Relaxed surfaces of VRh4Cu3 (C2/m)

Miller indices refer to the conventional cell with roughly a = 9.1 Å, b = 5.3 Å, c = 9.1 Å, beta = 109.7°. A slab's termination, or an adsorbate's site, needn't be the most stable one. Unless it was free, the lattice is the bulk crystal's, which may come from another functional.

A (001) slab (12 Cu, 16 Rh and 4 V atoms), relaxed in r2SCAN:
32
Lattice="5.2667 0 0 -2.6333 4.6058 0 0 0 29.6068" pbc="T T F"
Cu 1.316 2.153 7.318
Cu 3.951 2.153 7.318
Cu 0 4.534 7.289
Rh 2.633 4.369 7.445
Rh 0 3.106 9.39
Rh 1.311 0.82 9.507
Rh 3.955 0.82 9.507
V 2.633 3.064 9.534
V 0 1.559 11.561
Rh -1.324 3.799 11.58
Rh 1.324 3.799 11.58
Rh 2.633 1.519 11.662
Rh 0 0.225 13.687
Cu 2.633 0.089 13.797
Cu -1.34 2.449 13.791
Cu 1.34 2.449 13.791
Cu 1.34 0.892 15.816
Cu 3.927 0.892 15.816
Cu 2.633 3.252 15.809
Rh 0 3.116 15.92
Rh 2.633 1.821 17.945
V 0 1.782 18.046
Rh -1.309 4.148 18.027
Rh 1.309 4.148 18.027
V 2.633 0.277 20.073
Rh -1.311 2.521 20.1
Rh 1.311 2.521 20.1
Rh 0 0.235 20.217
Rh 0 3.578 22.162
Cu 1.316 1.188 22.288
Cu 3.951 1.188 22.288
Cu 2.633 3.413 22.317

A (11-1) slab (18 Cu, 24 Rh and 6 V atoms), relaxed in r2SCAN:
48
Lattice="5.3055 0 0 0.209 9.0059 0 0 0 25.452" pbc="T T F"
Rh 4.28 6.677 7.297
Rh 2.895 8.876 7.289
Rh 0.219 8.971 7.308
Cu 4.071 2.217 7.447
Cu 0.107 4.328 7.408
Rh 2.715 4.464 7.383
Cu 1.42 2.191 7.475
V 1.555 6.732 7.484
V 4.256 8.209 9.303
Rh 1.536 8.245 9.409
Cu 0.148 1.536 9.538
Cu 1.502 3.673 9.509
Cu 4.115 3.699 9.513
Rh 0.265 5.931 9.478
Rh 2.948 6.018 9.473
Rh 2.856 1.402 9.564
Rh 0.115 3.086 11.63
Rh 0.245 7.503 11.605
Rh 2.924 7.601 11.61
Cu 1.46 0.827 11.675
Cu 4.158 0.799 11.683
Cu 2.816 2.96 11.653
Rh 1.661 5.277 11.673
V 4.249 5.316 11.749
V 1.629 6.778 13.703
Rh 0.248 0.003 13.822
Cu 2.853 0.128 13.799
Cu 1.511 2.29 13.769
Cu 4.209 2.262 13.777
Rh 2.955 4.494 13.842
Rh 0.328 4.591 13.847
Rh 4.217 6.818 13.779
Cu 0.215 1.552 15.914
Rh 2.813 1.687 15.888
Cu 1.763 8.395 15.939
Cu 4.376 8.421 15.943
Rh 4.342 3.85 16.043
Rh 2.931 6.076 15.979
Rh 0.308 6.163 15.975
V 1.622 3.885 16.149
Cu 1.599 0.872 18.005
Cu 4.249 0.898 17.977
V 4.323 5.362 17.968
Cu 0.466 7.767 18.044
Rh 0.354 3.123 18.144
Rh 3.163 7.63 18.069
Rh 2.983 3.219 18.163
Rh 1.598 5.418 18.156

A (100) slab (18 Cu, 24 Rh and 6 V atoms), relaxed in r2SCAN:
48
Lattice="5.2667 0 0 0 9.1531 0 0 0 25.5495" pbc="T T F"
Rh 2.633 7.499 7.321
Rh 1.332 0.626 7.451
Rh 3.934 0.626 7.451
Rh 0 2.927 7.501
Cu 2.633 2.958 7.526
Cu 1.315 5.148 7.499
Cu 3.952 5.148 7.499
V 0 7.688 7.575
V 2.633 8.93 9.429
Rh 1.325 6.763 9.474
Rh 3.942 6.763 9.474
Cu 1.308 2.187 9.589
Cu 3.959 2.187 9.589
Cu 0 4.341 9.581
Rh 0 9.062 9.598
Rh 2.633 4.445 9.73
Rh 2.633 1.312 11.585
Rh 0 5.852 11.618
Cu 0 1.379 11.75
Cu 1.301 3.546 11.749
Cu 3.966 3.546 11.749
Rh 1.326 8.146 11.742
Rh 3.941 8.146 11.742
V 2.633 5.953 11.76
Cu 1.332 0.563 13.8
Cu 3.934 0.563 13.8
Cu 2.633 2.731 13.8
Rh 1.307 5.116 13.808
Rh 3.959 5.116 13.808
V 0 7.31 13.789
Rh 2.633 7.41 13.932
Rh 0 2.798 13.965
Rh 0 8.817 15.819
Cu 1.325 1.923 15.96
Cu 3.941 1.923 15.96
Rh 2.633 4.201 15.952
Cu 2.633 8.922 15.969
V 0 4.333 16.12
Rh 1.308 6.499 16.075
Rh 3.958 6.499 16.075
Cu 0 1.152 18.023
Rh 2.633 1.182 18.049
V 2.633 5.575 17.975
Rh 1.301 3.483 18.098
Rh 3.966 3.483 18.098
Cu 1.318 8.114 18.051
Cu 3.948 8.114 18.051
Rh 0 5.764 18.229

A (201) slab (24 Cu, 32 Rh and 8 V atoms), relaxed in r2SCAN:
64
Lattice="5.2667 0 0 2.6333 11.652 0 0 0 27.382" pbc="T T F"
Rh 5.267 3.575 7.306
V 2.633 3.647 7.614
Cu 3.97 9.329 7.624
Cu 6.563 9.329 7.624
Rh 1.305 5.603 8.242
Rh 3.961 5.603 8.242
Cu 5.267 11.377 8.166
Rh 2.633 11.414 8.445
Rh 1.311 2.006 8.906
Rh 3.955 2.006 8.906
Rh 2.633 7.713 9.044
Cu 5.267 7.74 9.088
V 5.267 4.044 9.762
Rh 2.633 4.103 9.963
Cu 3.983 9.785 9.971
Cu 6.55 9.785 9.971
Rh 2.633 0.373 10.618
V 5.267 0.391 10.773
Cu 3.942 6.251 10.787
Cu 6.592 6.251 10.787
Rh 1.309 2.443 11.591
Rh 3.957 2.443 11.591
Cu 2.633 8.257 11.556
Rh 5.267 8.28 11.755
Rh 5.267 4.662 12.291
Rh 3.959 10.539 12.392
Rh 6.575 10.539 12.392
Cu 2.633 4.67 12.494
V 2.633 0.914 13.164
Cu 3.936 6.68 13.296
Cu 6.597 6.68 13.296
Rh 5.267 0.963 13.356
Rh 2.633 8.863 14.026
Cu 1.303 3.145 14.086
Cu 3.964 3.145 14.086
V 5.267 8.912 14.218
Cu 5.267 5.155 14.888
Rh 3.959 10.939 14.99
Rh 6.575 10.939 14.99
Rh 2.633 5.164 15.09
Rh 2.633 1.546 15.627
Cu 5.267 1.569 15.826
Rh 3.943 7.383 15.791
Rh 6.591 7.383 15.791
Cu 1.308 3.575 16.595
Cu 3.958 3.575 16.595
V 2.633 9.435 16.609
Rh 5.267 9.453 16.764
Cu 1.35 0.041 17.411
Cu 3.917 0.041 17.411
Rh 5.267 5.723 17.419
V 2.633 5.782 17.62
Cu 2.633 2.086 18.294
Rh 5.267 2.113 18.338
Rh 3.945 7.82 18.476
Rh 6.589 7.82 18.476
Rh 2.633 10.064 18.937
Rh 1.328 4.223 19.14
Rh 3.939 4.223 19.14
Cu 5.267 10.101 19.216
Cu 1.337 0.497 19.758
Cu 3.93 0.497 19.758
V 5.267 6.179 19.767
Rh 2.633 6.251 20.076
